Relaxed structures: Fm-3m TmN(100) on C2/c ZnSiO3(110)

6 cells of TmN(100) on 2 of ZnSiO3(110), with [01-1] along [1-10]; the film is strained by +2.6% and −3.3% in the plane and +0.4% along its normal. The learned potential PET-MAD placed the film on the substrate, for up to three pairs of terminations. DFT then relaxed up to 6 Å on each side of the interface, with the rest of the substrate held and the rest of the film rigid, and the same atoms of each slab alone.

The interface (60 N, 72 O, 24 Si, 60 Tm and 24 Zn atoms), relaxed in r2SCAN+rVV10:
240
Lattice="-1.743 6.426 0 -10.5673 0 0 0 0 56" pbc="T T F"
O -10.232 5.266 6.738
O -4.948 5.266 6.738
O -10.155 2.439 7.241
O -4.872 2.439 7.241
Zn -9.141 0.516 7.381
Zn -3.858 0.516 7.381
Si -10.137 4.017 7.712
Si -4.854 4.017 7.712
O -7.288 6.35 8.161
O -2.005 6.35 8.161
Zn -6.276 1.723 8.411
Zn -0.992 1.723 8.411
O -11.509 3.978 8.714
O -6.226 3.978 8.714
O -8.855 4.188 8.731
O -3.572 4.188 8.731
O -8.033 1.088 8.944
O -2.749 1.088 8.944
Si -7.483 5.01 9.024
Si -2.2 5.01 9.024
O -10.013 2.017 10.443
O -4.729 2.017 10.443
Si -8.48 1.399 10.465
Si -3.196 1.399 10.465
O -7.592 5.383 10.598
O -2.309 5.383 10.598
O -7.352 2.472 10.983
O -2.068 2.472 10.983
Zn -9.195 4.825 11.435
Zn -3.911 4.825 11.435
O -8.458 0.181 11.547
O -3.175 0.181 11.547
Si -11.121 2.445 11.595
Si -5.838 2.445 11.595
O -10.752 3.924 12.1
O -5.468 3.924 12.1
Zn -11.833 5.697 12.309
Zn -6.55 5.697 12.309
O -5.782 1.278 12.727
O -0.499 1.278 12.727
O -8.216 5.031 13.226
O -2.933 5.031 13.226
Zn -7.449 0.612 13.644
Zn -2.165 0.612 13.644
O -8.53 2.385 13.853
O -3.247 2.385 13.853
O -10.858 6.125 14.314
O -5.574 6.125 14.314
Si -8.222 3.879 14.38
Si -2.938 3.879 14.38
Zn -10.09 1.469 14.497
Zn -4.807 1.469 14.497
O -6.755 3.898 15.095
O -1.471 3.898 15.095
O -6.367 0.829 15.416
O -1.083 0.829 15.416
O -9.397 4.26 15.455
O -4.113 4.26 15.455
Si -10.864 4.975 15.472
Si -5.58 4.975 15.472
Si -6.676 1.363 16.907
Si -1.392 1.363 16.907
O -8.142 2.078 16.924
O -2.859 2.078 16.924
O -11.172 5.509 16.963
O -5.889 5.509 16.963
O -10.784 2.44 17.284
O -5.501 2.44 17.284
Zn -7.449 4.87 17.882
Zn -2.165 4.87 17.882
Si -9.317 2.46 17.999
Si -4.034 2.46 17.999
O -6.681 0.214 18.065
O -1.398 0.214 18.065
O -9.009 3.953 18.526
O -3.725 3.953 18.526
Zn -10.09 5.726 18.735
Zn -4.807 5.726 18.735
O -9.323 1.307 19.153
O -4.039 1.307 19.153
O -11.757 5.06 19.652
O -6.473 5.06 19.652
Zn -5.706 0.641 20.07
Zn -0.422 0.641 20.07
O -6.766 2.44 20.257
O -1.552 2.417 20.266
O -9.107 6.149 20.743
Si -6.437 3.917 20.818
Si -1.179 3.892 20.773
Zn -8.302 1.526 20.889
O -3.775 6.168 20.909
Zn -3.079 1.468 20.96
O -10.263 3.886 21.45
O -4.937 3.919 21.473
O -9.818 0.811 21.769
O -4.684 0.892 21.813
O -7.626 4.318 21.883
Si -9.106 4.988 21.883
O -2.244 4.333 21.982
Si -3.803 4.963 22.017
O -1.149 1.862 23.176
O -6.446 2.318 23.23
Si -10.176 1.31 23.258
Si -5.067 1.426 23.3
O -9.583 5.412 23.373
O -9.146 2.54 23.632
O -4.094 5.27 23.573
O -3.759 2.33 23.729
Zn -11.348 4.675 23.679
Si -7.644 2.71 24.309
O -10.115 0.107 24.355
O -5.314 0.234 24.35
Si -2.265 2.105 24.363
Zn -5.776 5.214 24.497
O -1.81 3.592 24.926
O -7.329 4.151 24.967
Zn -8.949 6.127 25.156
O -2.32 0.834 25.337
Zn -2.736 5.581 25.321
O -7.607 1.575 25.422
Tm -9.748 1.059 27.287
Tm -6.516 2.067 27.304
N -2.216 5.333 27.265
N -9.447 6.144 27.252
Tm -2.537 0.007 27.43
Tm -3.301 3.121 27.373
Tm -10.667 4.126 27.388
N -5.312 4.244 27.366
Tm -7.413 5.155 27.389
N -4.539 1.038 27.512
N -8.653 3.113 27.537
N -1.181 2.119 27.554
N -9.76 0.946 29.685
Tm -4.531 0.982 29.745
N -6.563 2.043 29.728
Tm -1.262 2.056 29.746
Tm -8.593 3.099 29.741
N -3.312 3.159 29.695
N -10.671 4.232 29.719
Tm -5.359 4.198 29.74
N -7.417 5.251 29.712
Tm -2.141 5.292 29.714
Tm -9.479 6.315 29.707
N -4.195 6.347 29.759
Tm -9.784 0.983 32.117
N -4.5 0.983 32.117
Tm -6.552 2.054 32.117
N -1.268 2.054 32.117
N -8.604 3.126 32.117
Tm -3.32 3.126 32.117
Tm -10.655 4.196 32.117
N -5.372 4.196 32.117
Tm -7.423 5.267 32.117
N -2.14 5.267 32.117
N -9.475 6.338 32.117
Tm -4.191 6.338 32.117
N -9.784 0.983 34.515
Tm -4.5 0.983 34.515
N -6.552 2.054 34.515
Tm -1.268 2.054 34.515
Tm -8.604 3.126 34.515
N -3.32 3.126 34.515
N -10.655 4.196 34.515
Tm -5.372 4.196 34.515
N -7.423 5.267 34.515
Tm -2.14 5.267 34.515
Tm -9.475 6.338 34.515
N -4.191 6.338 34.515
Tm -9.784 0.983 36.912
N -4.5 0.983 36.912
Tm -6.552 2.054 36.912
N -1.268 2.054 36.912
N -8.604 3.126 36.912
Tm -3.32 3.126 36.912
Tm -10.655 4.196 36.912
N -5.372 4.196 36.912
Tm -7.423 5.267 36.912
N -2.14 5.267 36.912
N -9.475 6.338 36.912
Tm -4.191 6.338 36.912
N -9.784 0.983 39.31
Tm -4.5 0.983 39.31
N -6.552 2.054 39.31
Tm -1.268 2.054 39.31
Tm -8.604 3.126 39.31
N -3.32 3.126 39.31
N -10.655 4.196 39.31
Tm -5.372 4.196 39.31
N -7.423 5.267 39.31
Tm -2.14 5.267 39.31
Tm -9.475 6.338 39.31
N -4.191 6.338 39.31
Tm -9.784 0.983 41.707
N -4.5 0.983 41.707
Tm -6.552 2.054 41.707
N -1.268 2.054 41.707
N -8.604 3.126 41.707
Tm -3.32 3.126 41.707
Tm -10.655 4.196 41.707
N -5.372 4.196 41.707
Tm -7.423 5.267 41.707
N -2.14 5.267 41.707
N -9.475 6.338 41.707
Tm -4.191 6.338 41.707
N -9.784 0.983 44.105
Tm -4.5 0.983 44.105
N -6.552 2.054 44.105
Tm -1.268 2.054 44.105
Tm -8.604 3.126 44.105
N -3.32 3.126 44.105
N -10.655 4.196 44.105
Tm -5.372 4.196 44.105
N -7.423 5.267 44.105
Tm -2.14 5.267 44.105
Tm -9.475 6.338 44.105
N -4.191 6.338 44.105
Tm -9.783 0.985 46.6
N -4.503 0.98 46.618
Tm -6.551 2.056 46.6
N -1.271 2.051 46.618
N -8.606 3.122 46.618
Tm -3.319 3.127 46.6
Tm -10.654 4.198 46.6
N -5.374 4.193 46.618
Tm -7.422 5.269 46.6
N -2.142 5.264 46.618
N -9.477 6.335 46.618
Tm -4.19 6.34 46.6
N -9.786 0.978 48.972
Tm -4.501 0.981 49.029
N -6.554 2.05 48.972
Tm -1.269 2.052 49.029
Tm -8.604 3.123 49.029
N -3.322 3.12 48.972
N -10.658 4.191 48.972
Tm -5.372 4.194 49.029
N -7.426 5.262 48.972
Tm -2.14 5.265 49.029
Tm -9.475 6.336 49.029
N -4.194 6.334 48.972

The strained slab of Fm-3m TmN(100) alone (60 N and 60 Tm atoms), relaxed in r2SCAN+rVV10:
120
Lattice="-1.743 6.426 0 -10.5673 0 0 0 0 35.84" pbc="T T F"
N -4.442 0.948 7.235
Tm -9.725 0.95 7.198
Tm -6.493 2.021 7.198
N -1.21 2.019 7.235
N -8.545 3.09 7.235
Tm -3.261 3.092 7.198
Tm -10.596 4.163 7.198
N -5.313 4.162 7.235
Tm -7.364 5.234 7.198
N -2.081 5.233 7.235
N -9.417 6.303 7.235
Tm -4.132 6.305 7.198
Tm -4.441 0.949 9.532
N -9.725 0.95 9.515
N -6.493 2.021 9.515
Tm -1.21 2.02 9.532
Tm -8.545 3.091 9.532
N -3.261 3.092 9.515
N -10.596 4.163 9.515
Tm -5.313 4.162 9.532
N -7.364 5.234 9.515
Tm -2.081 5.233 9.532
Tm -9.416 6.304 9.532
N -4.132 6.305 9.515
Tm -9.725 0.95 11.926
N -4.441 0.95 11.926
Tm -6.493 2.021 11.926
N -1.209 2.021 11.926
N -8.545 3.092 11.926
Tm -3.261 3.092 11.926
Tm -10.597 4.163 11.926
N -5.313 4.163 11.926
Tm -7.364 5.234 11.926
N -2.081 5.234 11.926
N -9.416 6.305 11.926
Tm -4.133 6.305 11.926
N -9.725 0.95 14.323
Tm -4.441 0.95 14.323
N -6.493 2.021 14.323
Tm -1.209 2.021 14.323
Tm -8.545 3.092 14.323
N -3.261 3.092 14.323
N -10.597 4.163 14.323
Tm -5.313 4.163 14.323
N -7.364 5.234 14.323
Tm -2.081 5.234 14.323
Tm -9.416 6.305 14.323
N -4.133 6.305 14.323
Tm -9.725 0.95 16.721
N -4.441 0.95 16.721
Tm -6.493 2.021 16.721
N -1.209 2.021 16.721
N -8.545 3.092 16.721
Tm -3.261 3.092 16.721
Tm -10.597 4.163 16.721
N -5.313 4.163 16.721
Tm -7.364 5.234 16.721
N -2.081 5.234 16.721
N -9.416 6.305 16.721
Tm -4.133 6.305 16.721
N -9.725 0.95 19.119
Tm -4.441 0.95 19.119
N -6.493 2.021 19.119
Tm -1.209 2.021 19.119
Tm -8.545 3.092 19.119
N -3.261 3.092 19.119
N -10.597 4.163 19.119
Tm -5.313 4.163 19.119
N -7.364 5.234 19.119
Tm -2.081 5.234 19.119
Tm -9.416 6.305 19.119
N -4.133 6.305 19.119
Tm -9.725 0.95 21.516
N -4.441 0.95 21.516
Tm -6.493 2.021 21.516
N -1.209 2.021 21.516
N -8.545 3.092 21.516
Tm -3.261 3.092 21.516
Tm -10.597 4.163 21.516
N -5.313 4.163 21.516
Tm -7.364 5.234 21.516
N -2.081 5.234 21.516
N -9.416 6.305 21.516
Tm -4.133 6.305 21.516
N -9.725 0.95 23.913
Tm -4.441 0.95 23.913
N -6.493 2.021 23.913
Tm -1.209 2.021 23.913
Tm -8.545 3.092 23.913
N -3.261 3.092 23.913
N -10.597 4.163 23.913
Tm -5.313 4.163 23.913
N -7.364 5.234 23.913
Tm -2.081 5.234 23.913
Tm -9.416 6.305 23.913
N -4.133 6.305 23.913
N -4.444 0.947 26.427
Tm -9.724 0.952 26.409
Tm -6.492 2.023 26.409
N -1.212 2.018 26.427
N -8.547 3.088 26.427
Tm -3.26 3.094 26.409
Tm -10.595 4.165 26.409
N -5.315 4.16 26.427
Tm -7.363 5.236 26.409
N -2.083 5.231 26.427
N -9.419 6.302 26.427
Tm -4.131 6.307 26.409
N -9.727 0.945 28.78
Tm -4.442 0.947 28.837
N -6.495 2.016 28.78
Tm -1.21 2.018 28.837
Tm -8.545 3.089 28.837
N -3.263 3.087 28.78
N -10.599 4.158 28.78
Tm -5.313 4.16 28.837
N -7.367 5.229 28.78
Tm -2.081 5.231 28.837
Tm -9.417 6.302 28.837
N -4.135 6.3 28.78
